Computed properties of LaMnOTe2 (C2/m)

The starting structure is a guess, made by putting other elements into another crystal's structure, and relaxing or resizing it with learned potentials.

How was it computed?
PBEsol: plane-wave DFT (VASP), gave the structure
PET-OMat-S: machine-learned potential, relaxed for itself
r2SCAN: meta-GGA DFT (VASP), relaxed for itself

Computing times, on virtual CPUs of a shared Intel Xeon server
Method | k-points | One run
PBEsol (VASP) | 9×9×4 | not given
r2SCAN (VASP) | 9×9×4 | not given
v2-sregTM (VASP) | 9×9×4 | not given
HSE06 (VASP) | 5×5×2 | not given
PET-OMat-S | n/a | under 1 s on 1 CPU
PBEsol+DMFT (w2dynamics) | 10×10×4 | 11 min on 16 CPUs
One run is the wall time to compute the 10-atom cell from scratch, at fixed geometry with those k-points, plus any analysis of its bands, orbitals and charges, which differs between methods. DMFT's k-points and times are for primitive cells, which can have fewer atoms, and one run covers its bands and all the iterations of its loop.

The formation energy's elemental references include antiferromagnetic fcc Mn. The spins were started parallel, and another order may lie lower.

What does the calculation predict?
Property | Method and value
Formation energy (eV/atom) | PBEsol gives −1.551
Spin moment per atom (μB) | PBEsol gives 0.80, r2SCAN gives 0.83
Volume per atom (Å³) | PBEsol gives 21.87, PET-OMat-S gives 23.53, r2SCAN gives 23.40
Bulk modulus (GPa) | PET-OMat-S gives 59

It has no band gap in PBEsol, and the states at the Fermi level are mainly Mn d and Te p. r2SCAN-L in the program VASP has no result, as it failed a test of convergence. Dynamical mean-field theory (PBEsol+DMFT in w2dynamics; U = 6.8 eV and J = 0.76 eV on Mn d; a static U of 8 eV on O p and 2 eV on Te p; no 4f states) describes the paramagnet at 600 K. Such results depend on U and J, and some true Mott insulators stay metals. The paramagnet is a metal whose carriers scatter off the localised d electrons of Mn, so no mass enhancement is given. It has unscreened d moments of up to 4.3 μB.

What is known of its stability?
At 0 K, PET-OMat-S finds no imaginary vibration in a supercell of 40 atoms.

Where are the atoms?
The crystal is monoclinic (C2/m). Its primitive cell in POSCAR format:
LaMnOTe2
1.0
6.0005 -2.0266 -0.0042
6.0005 2.0266 -0.0042
-0.0392 0 8.9923
O Mn Te La
2 2 4 2
Direct
0.3311 0.3311 0.5541
0.6689 0.6689 0.4459
0 0 0
0.5 0.5 0.5
0.0505 0.0505 0.7086
0.9495 0.9495 0.2914
0.3548 0.3548 0.9695
0.6452 0.6452 0.0305
0.2238 0.2238 0.3282
0.7762 0.7762 0.6718